Relaxed structures from a DFT study of Be on Sc's site in ScAl7N8 (Cm)

They can include metastable forms and reference structures, such as a clean host or a free molecule. Learned potentials proposed many of the starting structures, and made any amorphous part.

A periodic cell (Al28BeN32Sc3, charge -1), relaxed in r2SCAN:
64
Lattice="-5.0116 6.3218 5.4805 5.0116 6.3218 -5.4805 -5.0257 6.3218 -5.484" pbc="T T T"
Al 0.017 11.09 -8.284
N -0.622 9.517 -7.445
Al -2.513 9.496 -7.338
Al -2.449 12.643 -7.313
N -0.532 12.643 -7.288
Al -2.514 15.791 -7.338
Be -4.963 6.321 -5.476
Al 0.005 6.322 -5.464
N 1.918 6.321 -5.47
Al -4.989 9.404 -5.464
N -3.027 9.492 -5.475
Sc -0.023 9.491 -5.478
N 2.066 9.461 -5.476
N -2.964 12.643 -5.483
N -3.028 15.795 -5.474
Al -4.989 15.883 -5.464
N -5.528 7.813 -4.604
Al -2.539 7.85 -4.567
Al 2.618 7.862 -4.577
N -5.529 17.472 -4.603
N -0.634 7.807 -4.514
N -5.593 10.929 -4.501
Al -2.47 11.079 -4.526
Al -2.471 14.207 -4.526
N -5.593 14.36 -4.501
N -0.58 11.168 -4.445
Al 0.027 4.757 -2.759
N 1.948 4.762 -2.756
Al -4.994 7.875 -2.803
Al 0.027 7.886 -2.759
N 1.948 7.881 -2.755
N -3.084 4.73 -2.726
N -3.083 7.912 -2.726
Al -4.99 11.043 -2.728
N -3.069 11.066 -2.709
Al 0.026 11.118 -2.653
Al -4.99 14.244 -2.728
N -3.07 14.22 -2.709
N -5.634 9.449 -1.963
N -0.615 6.322 -1.942
Al -2.44 3.165 -1.828
N -0.523 3.17 -1.83
Al -2.507 6.321 -1.85
Al -2.441 9.478 -1.828
N -0.523 9.473 -1.829
Al -7.527 12.643 -1.787
N -5.585 12.644 -1.828
Al -2.44 12.643 -1.781
N -0.548 12.643 -1.718
Al -4.977 6.321 0.044
N -3.01 6.322 0.024
Sc -0.019 6.323 0.009
Sc -5.035 9.473 0.004
N -2.945 9.504 0.005
N -8.133 12.642 -0.006
Al -7.55 11.114 0.914
Al -2.393 11.103 0.903
Al -2.458 4.707 0.955
N -5.592 7.796 1.036
Al -2.458 7.937 0.955
N -5.646 11.158 0.966
N -3.075 4.746 2.76
Al -4.985 7.846 2.827
N -3.074 7.897 2.76

A periodic cell (Al28BeN32Sc3, charge +1), relaxed in r2SCAN:
64
Lattice="-5.0116 6.3218 5.4805 5.0116 6.3218 -5.4805 -5.0257 6.3218 -5.484" pbc="T T T"
Be -0.17 12.644 -10.726
Al 0.009 11.111 -8.236
N -0.621 9.562 -7.401
Al -2.495 9.546 -7.342
Al -2.47 12.644 -7.309
Al -2.494 15.743 -7.342
N -0.547 12.644 -7.244
N 1.871 6.322 -5.451
Al -5.001 9.404 -5.469
N 2.041 9.449 -5.503
N -3.042 9.524 -5.492
N -2.945 12.644 -5.469
N -3.042 15.764 -5.492
Al -5.001 15.884 -5.468
Al -0.053 6.322 -5.386
Sc -0.047 9.513 -5.433
N -5.567 7.82 -4.553
Al -2.617 7.921 -4.602
Al 2.574 7.877 -4.57
N -5.567 17.468 -4.553
N -0.727 7.798 -4.522
N -5.597 10.916 -4.541
Al -2.459 11.1 -4.502
Al -2.459 14.188 -4.502
N -5.597 14.372 -4.54
N -0.556 11.199 -4.317
N -3.099 4.739 -2.76
Al -0.01 4.758 -2.752
N 1.912 4.771 -2.765
Al -5.002 7.855 -2.756
N -3.099 7.906 -2.76
Al -0.01 7.886 -2.751
N 1.913 7.873 -2.765
Al -5.058 10.936 -2.781
Al -5.058 14.353 -2.781
N -3.131 11.04 -2.726
N -3.131 14.247 -2.726
Al 0.213 11.067 -2.589
Al -7.422 12.644 -1.965
Al -2.516 6.322 -1.867
N -0.631 6.322 -1.941
N -5.632 9.404 -1.921
N -0.526 3.144 -1.821
Al -2.452 3.155 -1.843
Al -2.451 9.489 -1.843
N -0.525 9.5 -1.821
N -5.441 12.644 -1.846
Al -3.224 12.644 -1.815
N -8.268 12.644 -0.274
N -3.015 6.322 0.004
Sc -0.001 6.322 -0.001
Sc -5.058 9.453 0.048
N -2.97 9.517 -0.023
Al -4.972 6.322 0.093
Al -2.443 4.692 0.882
Al -2.443 7.952 0.882
Al -7.628 11.045 0.878
Al -2.437 11.09 0.91
N -5.739 11.168 0.959
N -5.568 7.768 1.163
N -2.925 4.696 2.701
N -2.925 7.948 2.701
Al -4.798 7.899 2.892
N -4.686 6.322 4.141

A periodic cell (Al28BeN32Sc3, atomic moments summing to 0.7 μB), relaxed in r2SCAN:
64
Lattice="-5.0116 6.3218 5.4805 5.0116 6.3218 -5.4805 -5.0257 6.3218 -5.484" pbc="T T T"
Al 0.016 11.102 -8.283
N -0.624 9.523 -7.455
Al -2.51 9.492 -7.338
Al -2.45 12.643 -7.311
N -0.533 12.644 -7.287
N -2.848 6.322 -5.48
Al 0.017 6.321 -5.465
N 1.934 6.321 -5.469
Be 4.66 6.322 -5.468
Al -4.987 9.401 -5.471
N -3.027 9.492 -5.471
Sc -0.017 9.508 -5.487
N 2.068 9.462 -5.475
N -2.968 12.643 -5.484
N -3.027 15.795 -5.47
Al -4.987 15.887 -5.471
N -5.544 7.788 -4.619
Al 2.581 7.879 -4.561
N -5.544 17.499 -4.619
N -0.607 7.815 -4.512
Al -2.494 7.922 -4.526
N -5.596 10.915 -4.505
Al -2.471 11.089 -4.526
Al -2.47 14.197 -4.526
N -5.595 14.372 -4.505
N -0.581 11.174 -4.439
Al -4.996 7.863 -2.803
N -3.084 4.725 -2.727
Al 0.033 4.756 -2.744
N 1.948 4.757 -2.748
N -3.084 7.918 -2.726
Al 0.033 7.887 -2.744
N 1.948 7.885 -2.748
Al -4.982 11.027 -2.741
N -3.07 11.063 -2.712
N -3.07 14.225 -2.712
Al -4.982 14.259 -2.741
Al 0.025 11.115 -2.649
N -5.636 9.441 -1.975
N -0.618 6.322 -1.943
Al -7.523 9.473 -1.857
Al -7.472 12.643 -1.864
Al -2.438 3.158 -1.822
N -0.522 3.166 -1.825
Al -2.507 6.321 -1.846
Al -2.439 9.485 -1.822
N -0.523 9.477 -1.826
N -5.556 12.643 -1.839
Al -2.477 12.644 -1.803
N -0.566 12.644 -1.691
Al -4.97 6.321 0.046
N -3.005 6.322 0.023
Sc -0.027 6.322 0.013
Sc -5.029 9.456 -0.007
N -2.944 9.502 0.006
Al -2.457 4.706 0.945
Al -2.456 7.937 0.946
Al -2.43 11.086 0.919
N -5.592 7.791 1.041
Al -7.505 11.043 0.954
N -5.619 11.149 0.968
N -3.072 4.752 2.757
Al -4.986 7.85 2.832
N -3.072 7.891 2.757

A periodic cell (Al28BeN32Sc3, charge +1), relaxed in r2SCAN:
64
Lattice="-5.0116 6.3218 5.4805 5.0116 6.3218 -5.4805 -5.0257 6.3218 -5.484" pbc="T T T"
Al 0.041 11.131 -8.318
N -0.608 9.531 -7.552
Al -2.466 9.507 -7.444
Al -2.482 12.661 -7.318
N -0.548 12.692 -7.334
Al -2.524 15.809 -7.267
Al -4.781 9.416 -5.723
Be -4.815 18.599 -5.713
N 1.909 9.495 -5.551
Al 0.03 6.347 -5.465
N 1.965 6.393 -5.451
N -2.929 9.488 -5.539
Sc -0.159 9.486 -5.537
N -3.051 12.61 -5.487
Al -4.999 15.825 -5.472
N -3.062 15.797 -5.44
Al -2.522 7.836 -4.556
Al 2.46 8.014 -4.551
N -5.508 17.489 -4.649
N -0.639 7.796 -4.491
Al -2.457 11.097 -4.522
N -0.579 11.178 -4.465
Al -2.507 14.19 -4.541
N -5.575 14.272 -4.539
N -5.7 10.444 -4.375
N -5.724 8.713 -4.335
Al 0.034 4.802 -2.783
N 1.952 4.785 -2.782
Al -4.959 14.24 -2.763
N -3.074 4.762 -2.741
N -3.101 7.93 -2.729
Al 0.018 7.897 -2.724
N 1.93 7.918 -2.723
Al -4.992 8.021 -2.653
N -3.075 11.072 -2.71
Al 0.019 11.087 -2.684
N -3.054 14.218 -2.717
Al -4.974 10.997 -2.602
Al -2.48 3.18 -1.856
N -0.525 3.173 -1.911
Al -2.504 6.327 -1.852
N -0.6 6.324 -1.877
N -5.578 12.65 -1.853
N -5.642 9.506 -1.753
Al -2.429 9.489 -1.817
N -0.532 9.481 -1.83
Al -7.516 12.655 -1.823
Al -2.437 12.667 -1.776
N -0.528 12.631 -1.715
Al -4.975 6.324 0.016
N -2.977 6.294 0.028
N -2.903 9.515 0.017
N -8.175 12.65 -0.027
Sc -0.105 6.168 0.074
Sc -4.995 9.486 0.146
Al -2.439 7.924 0.935
Al -7.545 11.108 0.917
Al -2.379 11.143 0.888
Al -2.617 4.641 0.955
N -5.627 7.751 1.021
N -5.655 11.218 0.97
N -3.074 7.897 2.729
N -3.085 4.74 2.774
Al -4.984 7.818 2.774

A periodic cell (Al28BeN32Sc3, atomic moments summing to 0.7 μB), relaxed in r2SCAN:
64
Lattice="-5.0116 6.3218 5.4805 5.0116 6.3218 -5.4805 -5.0257 6.3218 -5.484" pbc="T T T"
Al 0.031 11.094 -8.273
N -0.612 9.519 -7.45
Al -2.5 9.49 -7.338
Al -2.437 12.639 -7.31
N -0.519 12.639 -7.287
Al 0.023 6.317 -5.468
N 1.933 6.317 -5.467
Be 4.757 6.319 -5.473
Al -4.977 9.407 -5.472
N -3.019 9.494 -5.474
Sc -0.009 9.498 -5.485
N 2.081 9.453 -5.474
Sc -5.035 12.639 -5.472
N -2.956 12.638 -5.484
N -3.017 15.783 -5.473
Al -4.975 15.872 -5.473
N -5.513 7.793 -4.613
Al 2.601 7.865 -4.567
N -5.514 17.484 -4.613
N -0.617 7.803 -4.516
Al -2.506 7.924 -4.523
N -5.583 10.917 -4.502
Al -2.457 11.085 -4.526
Al -2.456 14.192 -4.527
N -5.582 14.362 -4.502
N -0.568 11.167 -4.44
N 1.962 4.756 -2.751
Al -4.981 7.863 -2.793
N 1.962 7.879 -2.751
N -3.073 4.72 -2.72
Al 0.039 4.756 -2.748
N -3.073 7.913 -2.718
Al 0.039 7.88 -2.748
Al -4.974 11.024 -2.736
N -3.055 11.062 -2.708
Al 0.041 11.102 -2.653
N -3.054 14.218 -2.709
Al -4.974 14.254 -2.736
N -5.624 9.437 -1.97
N -0.603 6.318 -1.939
Al -7.512 9.468 -1.858
Al -7.483 12.639 -1.873
Al -2.426 3.156 -1.821
N -0.511 3.165 -1.828
Al -2.491 6.316 -1.847
Al -2.426 9.479 -1.821
N -0.511 9.469 -1.827
N -5.56 12.64 -1.833
Al -2.455 12.64 -1.789
N -0.533 12.64 -1.698
Al -4.961 6.316 0.047
N -2.995 6.318 0.021
Sc -5.018 9.459 -0.004
N -2.929 9.503 0.007
N -7.915 12.639 -0.001
Al -2.445 4.701 0.946
Al -2.444 7.934 0.946
Al -2.411 11.091 0.914
N -5.579 7.789 1.04
Al -7.517 11.032 0.957
N -5.628 11.154 0.965
N -3.062 4.741 2.755
Al -4.97 7.854 2.826
N -3.061 7.892 2.755

A periodic cell (Al56BeN64Sc7, charge -1), relaxed in r2SCAN:
128
Lattice="-10.0372 -6.3218 -0.0035 10.0372 -6.3218 0.0035 0.0141 -6.3218 10.9645" pbc="T T T"
Al 0.032 -9.568 0.022
Sc -5.021 -9.485 0.009
N -2.938 -9.502 0.008
N 1.985 -9.485 0.014
Sc 5.017 -9.481 0.012
Be -9.973 -6.322 0.009
N -8.128 -6.322 0
Al -4.989 -6.322 0.028
N -3.022 -6.322 0.021
Sc -0.026 -6.322 0.005
N 2.047 -6.322 0.001
Al 5.034 -6.322 0.031
N 6.944 -6.322 0.02
N 1.985 -3.16 0.014
N -2.938 -3.142 0.007
Al 0.032 -3.077 0.023
N -0.507 -11.151 0.884
Al -2.395 -11.104 0.908
Al 2.492 -11.116 0.92
Al -7.545 -7.851 0.917
Al -2.455 -7.934 0.946
Al 2.537 -7.896 0.946
Al 7.643 -7.862 0.912
Al -2.454 -4.71 0.945
Al 2.536 -4.748 0.946
N -0.507 -1.494 0.884
N -0.571 -8.036 0.98
N -5.629 -7.802 0.979
N 4.416 -7.811 0.992
N -5.629 -4.841 0.978
N 4.416 -4.833 0.992
N -0.571 -4.609 0.981
N -3.06 -11.085 2.734
Al 0.034 -11.09 2.678
Al -10.004 -7.877 2.674
Al -4.998 -7.884 2.736
Al 0.033 -7.935 2.743
Al 5.064 -7.88 2.738
N 6.977 -7.881 2.738
Al -4.998 -4.76 2.736
Al 5.064 -4.763 2.738
Al 0.033 -4.709 2.744
N 1.944 -11.052 2.756
N -8.093 -7.914 2.753
N -3.082 -7.891 2.753
N 1.939 -7.915 2.764
N -3.082 -4.754 2.753
N 1.939 -4.729 2.765
N -0.617 -9.514 3.517
N -5.637 -6.322 3.546
N 4.402 -6.322 3.546
N -0.617 -3.13 3.518
Al 2.512 -12.644 3.634
Al -2.501 -9.494 3.624
Al 7.536 -9.473 3.627
Al 2.515 -6.322 3.646
Al -2.426 -12.644 3.651
N -0.515 -12.644 3.666
Al -7.458 -9.476 3.65
N -5.533 -9.487 3.661
Al 2.579 -9.489 3.653
N 4.505 -9.479 3.664
Al -2.438 -6.322 3.655
N -0.518 -6.322 3.667
N -2.945 -12.644 5.479
Al 0.047 -12.644 5.504
N 2.003 -12.643 5.497
N -7.97 -9.484 5.479
Al -4.968 -9.481 5.51
N -3.008 -9.479 5.496
Sc -0.01 -9.475 5.476
N 2.068 -9.481 5.482
Al 5.069 -9.485 5.513
N 7.029 -9.487 5.499
Sc -5.011 -6.322 5.483
N -2.936 -6.322 5.484
Al 0.046 -6.322 5.533
N 1.999 -6.322 5.506
Sc 5.016 -6.322 5.485
Sc -0.01 -3.168 5.476
Al -2.457 -14.209 6.43
Al 2.563 -14.24 6.428
Al -2.457 -11.078 6.431
Al 7.592 -11.085 6.449
Al -7.482 -11.046 6.438
Al 2.563 -11.046 6.427
Al -2.445 -7.881 6.446
Al 2.556 -7.919 6.441
N -0.573 -14.133 6.467
N -0.572 -11.154 6.467
N -5.592 -10.966 6.471
N 4.452 -10.968 6.479
N -5.585 -7.996 6.475
N 4.445 -7.999 6.474
N -0.561 -7.8 6.516
N -0.561 -4.843 6.516
Al -4.992 -14.24 8.239
N -3.076 -14.237 8.242
Al 0.041 -14.214 8.232
N 1.95 -14.211 8.236
N -8.082 -11.073 8.244
N -3.076 -11.05 8.242
Al 0.041 -11.073 8.232
N 1.951 -11.076 8.235
Al 5.077 -11.054 8.242
Al -4.992 -11.047 8.239
Al -4.96 -7.911 8.239
N 1.956 -7.892 8.247
Al -9.993 -11.121 8.309
N 6.991 -11.064 8.259
N -3.047 -7.902 8.256
Al 0.045 -7.845 8.312
N -0.614 -12.643 9.026
N -5.627 -9.474 9.033
N 4.411 -9.491 9.037
Al -2.421 -15.807 9.146
N -0.511 -15.802 9.143
Al 2.521 -15.804 9.131
Al -2.498 -12.644 9.124
Al 2.581 -12.644 9.141
N 4.492 -12.643 9.144
Al -2.421 -9.481 9.146
N -0.511 -9.485 9.143
Al 2.521 -9.483 9.131
Al -7.51 -12.643 9.188
N -5.556 -12.643 9.156
Al 7.613 -12.644 9.194
N -0.534 -6.322 9.248

A periodic cell (Al56BeN64Sc7, charge +1), relaxed in r2SCAN:
128
Lattice="-10.0372 -6.3218 -0.0035 10.0372 -6.3218 0.0035 0.0141 -6.3218 10.9645" pbc="T T T"
N -2.971 -6.355 0.045
N 1.957 -6.366 0.01
Al -4.974 -6.327 0.029
Al 5.055 -6.309 0.036
Sc -4.999 -3.159 0.001
N 2.003 -3.166 0.004
N -2.912 -3.131 0.016
Al 0.047 -3.139 0.001
Sc -0.114 -6.488 0.089
N 6.999 -6.252 0.051
N -0.474 -1.492 0.835
Al 2.521 -11.124 0.92
Al -2.565 -10.954 0.944
Al -7.546 -7.857 0.933
Al 2.569 -7.899 0.944
Al 7.654 -7.836 0.907
Al 2.497 -4.782 0.942
Al -2.442 -4.708 0.944
N -0.547 -4.683 0.94
Al -2.621 -8.006 0.966
N -5.643 -7.78 0.988
N 4.434 -7.807 0.979
N 4.383 -4.856 0.999
N -5.621 -4.847 0.966
N -0.694 -8.517 1.108
N -0.717 -10.275 1.151
N 1.923 -11.025 2.736
N -8.101 -7.9 2.749
N 1.922 -7.926 2.744
Al 5.076 -7.872 2.732
N 6.99 -7.861 2.722
Al -9.998 -7.847 2.655
Al -4.991 -4.755 2.731
N -3.076 -4.748 2.739
Al 0.035 -4.708 2.725
N -3.104 -11.041 2.766
Al 0.035 -10.939 2.825
Al -5.037 -7.879 2.756
N -3.116 -7.9 2.778
Al 5.016 -4.751 2.753
N 1.928 -4.729 2.759
Al 0.04 -7.99 2.869
N -5.659 -6.301 3.541
N 4.388 -6.329 3.54
N -0.618 -3.114 3.466
Al -2.444 -12.616 3.638
N -0.528 -12.583 3.607
Al 2.496 -12.629 3.634
N 4.514 -9.473 3.648
Al 7.534 -9.46 3.612
Al -2.457 -6.319 3.647
N -0.533 -6.331 3.618
Al 2.507 -6.321 3.636
Al -7.479 -9.473 3.651
N -5.563 -9.477 3.673
Al -2.54 -9.473 3.711
N -0.646 -9.463 3.728
Al 2.601 -9.481 3.662
Sc -0.027 -3.161 5.443
N -2.943 -12.631 5.465
Al 0.032 -12.625 5.489
N 1.983 -12.631 5.486
N -7.989 -9.478 5.474
Al -5 -9.476 5.53
N -3.052 -9.473 5.55
N 2.091 -9.483 5.485
Al 5.072 -9.481 5.504
N 7.034 -9.481 5.482
Sc -5.013 -6.321 5.471
N -2.939 -6.32 5.473
Al 0.036 -6.324 5.515
N 1.984 -6.328 5.486
Sc 5.022 -6.312 5.473
Sc 0.024 -9.474 5.621
Al -2.462 -14.2 6.408
Al 2.552 -14.229 6.413
N -0.575 -14.121 6.441
Al -2.467 -11.08 6.444
Al 2.577 -11.054 6.43
Al 7.584 -11.081 6.43
Al -7.491 -11.049 6.412
Al 2.575 -7.91 6.428
N -0.589 -11.185 6.514
N -5.607 -10.973 6.476
N 4.462 -10.972 6.469
N -5.6 -7.981 6.483
N 4.457 -7.987 6.461
Al -2.465 -7.867 6.457
N -0.585 -7.764 6.535
N -0.566 -4.843 6.484
N -3.071 -14.228 8.222
Al 0.05 -14.207 8.188
N 1.95 -14.217 8.227
N -8.076 -11.074 8.228
Al -4.974 -11.055 8.232
N 1.943 -11.093 8.236
Al 5.07 -11.059 8.234
N 6.993 -11.07 8.246
Al -4.954 -7.893 8.24
N 1.951 -7.885 8.234
Al 5.05 -7.916 8.227
N -3.063 -11.061 8.264
Al 0.043 -11.106 8.27
N -3.04 -7.88 8.279
Al 0.045 -7.857 8.29
Al 0.056 -4.81 8.251
N -5.583 -9.474 9.021
N 4.386 -9.488 8.989
Al -2.472 -15.803 9.122
N -0.533 -15.809 9.07
Al 2.592 -15.804 9.06
Al -2.491 -12.658 9.125
N -0.589 -12.682 9.101
Al -2.417 -9.475 9.146
N -0.503 -9.49 9.136
Al 2.506 -9.489 9.097
Al 2.564 -12.654 9.151
Al -7.484 -12.639 9.155
N -5.544 -12.646 9.166
N 4.486 -12.638 9.166
Al 7.617 -12.622 9.202
N -0.506 -6.317 9.264
Al 0.235 -15.882 10.735
Be 0.231 -6.687 10.745
N -3.094 -15.794 10.907
N 2.074 -15.818 10.924
N -8.154 -12.644 10.949
Sc 4.878 -9.487 10.95

A periodic cell (Al56BeN64Sc7, atomic moments summing to 0.7 μB), relaxed in r2SCAN:
128
Lattice="-10.0372 -6.3218 -0.0035 10.0372 -6.3218 0.0035 0.0141 -6.3218 10.9645" pbc="T T T"
Al 0.027 -9.567 0.014
N -2.934 -9.503 0.005
N 1.98 -9.487 0.014
Sc 5.022 -9.477 0.005
N -7.859 -6.322 0.002
Al -4.969 -6.321 0.03
N -3.012 -6.322 0.022
Sc -0.027 -6.322 0.007
N 2.042 -6.322 0.001
Al 5.025 -6.322 0.03
N 6.946 -6.322 0.019
Be 9.683 -6.322 0.015
N 1.98 -3.157 0.014
Sc 5.022 -3.166 0.006
N -2.935 -3.141 0.005
Al 0.028 -3.078 0.013
N -0.519 -11.173 0.868
Al -2.433 -11.093 0.921
Al -2.452 -7.934 0.944
Al 2.531 -7.89 0.942
Al 7.604 -7.873 0.924
Al 2.531 -4.754 0.943
Al -2.452 -4.709 0.944
N -0.519 -1.472 0.868
Al 2.524 -11.044 0.964
N -0.57 -8.045 0.977
Al -7.513 -7.921 0.96
N -5.616 -7.8 0.98
N 4.412 -7.813 0.988
N -5.616 -4.843 0.98
N 4.413 -4.83 0.988
N -0.57 -4.599 0.977
N -3.069 -11.083 2.737
Al 0.027 -11.097 2.681
Al -10.01 -7.869 2.677
Al -4.99 -7.88 2.747
Al 0.034 -7.937 2.74
Al 5.052 -7.883 2.74
N 6.968 -7.883 2.741
Al -4.99 -4.763 2.747
Al 5.052 -4.761 2.74
Al 0.034 -4.707 2.74
N 1.938 -11.048 2.759
N -8.099 -7.918 2.755
N -3.078 -7.89 2.75
N 1.937 -7.92 2.758
N -3.078 -4.754 2.75
N 1.938 -4.724 2.758
N -0.62 -9.519 3.506
N -5.645 -6.322 3.546
N 4.396 -6.322 3.544
N -0.62 -3.125 3.506
Al 2.507 -12.644 3.642
Al -2.503 -9.493 3.626
Al 7.534 -9.473 3.63
Al 2.508 -6.322 3.637
Al -2.431 -12.644 3.653
N -0.52 -12.644 3.661
Al -7.458 -9.482 3.659
N -5.534 -9.481 3.66
Al 2.579 -9.484 3.662
N 4.503 -9.484 3.664
Al -2.434 -6.322 3.656
N -0.517 -6.322 3.659
N -2.949 -12.644 5.48
Al 0.042 -12.644 5.502
N 1.998 -12.644 5.5
Sc 5.021 -12.643 5.483
N -7.979 -9.482 5.479
Al -4.97 -9.482 5.511
N -3.009 -9.476 5.495
Sc -0.018 -9.471 5.473
N 2.059 -9.483 5.482
Al 5.067 -9.483 5.514
N 7.028 -9.49 5.498
N -2.943 -6.322 5.482
Al 0.043 -6.322 5.528
N 1.997 -6.322 5.499
Sc 5.013 -6.322 5.481
Sc -0.018 -3.173 5.473
Al -2.454 -14.21 6.424
Al 2.558 -14.241 6.431
Al -2.454 -11.078 6.425
Al 7.591 -11.087 6.445
Al -7.484 -11.044 6.425
Al 2.558 -11.046 6.431
Al -2.447 -7.879 6.441
Al 2.553 -7.921 6.429
N -0.57 -14.136 6.468
N -0.57 -11.152 6.467
N -5.595 -10.966 6.474
N 4.448 -10.968 6.477
N -5.589 -7.997 6.473
N 4.443 -7.999 6.477
N -0.563 -7.793 6.523
N -0.563 -4.851 6.524
N -3.068 -14.239 8.239
Al 0.042 -14.213 8.233
N 1.949 -14.213 8.241
N -8.084 -11.078 8.239
Al 0.043 -11.075 8.232
N 1.95 -11.075 8.242
Al 5.066 -11.054 8.24
Al -4.979 -11.038 8.233
N -3.068 -11.049 8.24
Al -4.971 -7.911 8.237
N 1.954 -7.888 8.243
Al 5.059 -7.927 8.236
Al -9.996 -11.112 8.311
N 6.982 -11.064 8.254
N -3.055 -7.902 8.25
Al 0.041 -7.854 8.314
N -0.611 -12.644 9.03
N -5.629 -9.477 9.034
N 4.408 -9.488 9.038
Al -2.419 -15.81 9.14
N -0.511 -15.803 9.145
Al 2.52 -15.805 9.126
Al -7.461 -12.644 9.104
Al -2.493 -12.644 9.123
Al 2.578 -12.644 9.142
N 4.49 -12.643 9.146
Al -2.419 -9.478 9.14
N -0.511 -9.486 9.144
Al 2.52 -9.483 9.127
N -5.533 -12.644 9.154
Al 7.574 -12.644 9.176
N -0.546 -6.322 9.269

A periodic cell (Al28BeN32Sc3, atomic moments summing to 0.7 μB), relaxed in r2SCAN:
64
Lattice="-5.0116 6.3218 5.4805 5.0116 6.3218 -5.4805 -5.0257 6.3218 -5.484" pbc="T T T"
Al 0.034 11.077 -8.231
N -0.615 9.51 -7.416
Al -2.5 9.493 -7.305
Al -2.442 12.634 -7.282
N -0.522 12.634 -7.259
Al -2.501 15.776 -7.303
Sc -0.01 9.477 -5.453
N -2.958 12.634 -5.454
N -3.133 6.315 -5.446
Al 0.014 6.313 -5.433
N 1.93 6.312 -5.447
Al -4.972 9.401 -5.436
N 2.082 9.446 -5.443
N -3.02 9.478 -5.448
Sc -5.039 12.633 -5.444
N -3.02 15.79 -5.446
Al -4.973 15.865 -5.437
Be -4.852 6.309 -5.139
N -5.515 7.788 -4.578
N -5.518 17.475 -4.576
N -0.623 7.796 -4.483
Al 2.614 7.849 -4.545
Al -2.517 7.863 -4.527
N -5.587 10.911 -4.474
Al -2.475 11.068 -4.505
Al -2.474 14.199 -4.505
N -5.586 14.355 -4.473
N -0.58 11.159 -4.419
Al -4.979 7.869 -2.751
N -3.073 4.721 -2.696
Al 0.039 4.757 -2.725
N 1.961 4.753 -2.725
N -3.074 7.902 -2.695
Al 0.041 7.868 -2.726
N 1.962 7.872 -2.725
Al -4.993 11.027 -2.705
N -3.073 11.044 -2.689
Al 0.071 11.026 -2.666
Al -4.991 14.242 -2.705
N -3.072 14.224 -2.688
N -0.607 6.313 -1.91
N -5.627 9.436 -1.936
N -0.621 12.633 -1.914
Al -2.433 3.158 -1.796
N -0.514 3.167 -1.795
Al -2.495 6.311 -1.817
Al -2.436 9.466 -1.795
N -0.517 9.456 -1.795
Al -7.509 12.634 -1.758
N -5.575 12.635 -1.798
Al -2.539 12.634 -1.774
Sc -5.023 9.472 0.027
N -2.932 9.498 0.038
Al -4.963 6.311 0.068
N -3.003 6.311 0.055
Al -2.4 11.096 0.935
Al -2.446 4.696 0.978
Al -2.444 7.926 0.977
Al -7.53 11.087 0.95
N -5.635 11.152 0.997
N -5.59 7.786 1.062
N -3.054 4.737 2.793
Al -4.94 7.916 2.816
N -3.053 7.887 2.793

A periodic cell (Al28BeN32Sc3, charge +1), relaxed in HSE06:
64
Lattice="-5.0116 6.3218 5.4805 5.0116 6.3218 -5.4805 -5.0257 6.3218 -5.484" pbc="T T T"
Al 0.037 11.133 -8.319
N -0.605 9.534 -7.541
Al -2.466 9.511 -7.449
Al -2.484 12.658 -7.315
N -0.55 12.693 -7.332
Al -2.527 15.806 -7.269
Al -4.778 9.426 -5.723
Be -4.811 18.597 -5.715
Al 0.029 6.343 -5.463
N -2.925 9.486 -5.542
Sc -0.153 9.488 -5.538
N 1.904 9.497 -5.55
N -3.057 12.604 -5.483
Al -4.999 15.825 -5.472
N 1.966 6.396 -5.449
N -3.061 15.794 -5.44
N -5.504 17.492 -4.654
Al -2.518 7.834 -4.556
Al 2.463 8.019 -4.551
N -0.632 7.802 -4.498
Al -2.454 11.095 -4.519
N -0.574 11.17 -4.467
Al -2.503 14.184 -4.542
N -5.568 14.264 -4.545
N -5.696 10.455 -4.375
N -5.721 8.724 -4.336
Al 0.031 4.808 -2.781
N 1.95 4.787 -2.789
Al -4.965 14.243 -2.763
N -3.077 4.759 -2.741
N -3.103 7.93 -2.731
Al 0.014 7.891 -2.725
N 1.929 7.914 -2.726
Al -4.995 8.021 -2.653
N -3.077 11.072 -2.709
Al 0.016 11.087 -2.68
N -3.056 14.217 -2.72
Al -4.977 10.998 -2.595
Al -2.48 3.178 -1.855
N -0.524 3.175 -1.912
Al -2.51 6.327 -1.852
N -0.604 6.323 -1.868
N -5.58 12.652 -1.851
Al -2.433 9.489 -1.817
N -0.535 9.476 -1.83
Al -7.519 12.658 -1.825
Al -2.439 12.667 -1.775
N -5.642 9.504 -1.75
N -0.528 12.631 -1.709
Al -4.977 6.322 0.018
N -2.975 6.293 0.031
N -2.91 9.512 0.017
N -8.177 12.649 -0.028
Sc -0.099 6.173 0.066
Sc -4.992 9.485 0.139
Al -2.434 7.924 0.937
Al -7.546 11.108 0.918
Al -2.376 11.142 0.884
Al -2.616 4.639 0.959
N -5.62 7.759 1.018
N -5.651 11.207 0.967
N -3.077 7.9 2.728
N -3.087 4.74 2.776
Al -4.986 7.817 2.776
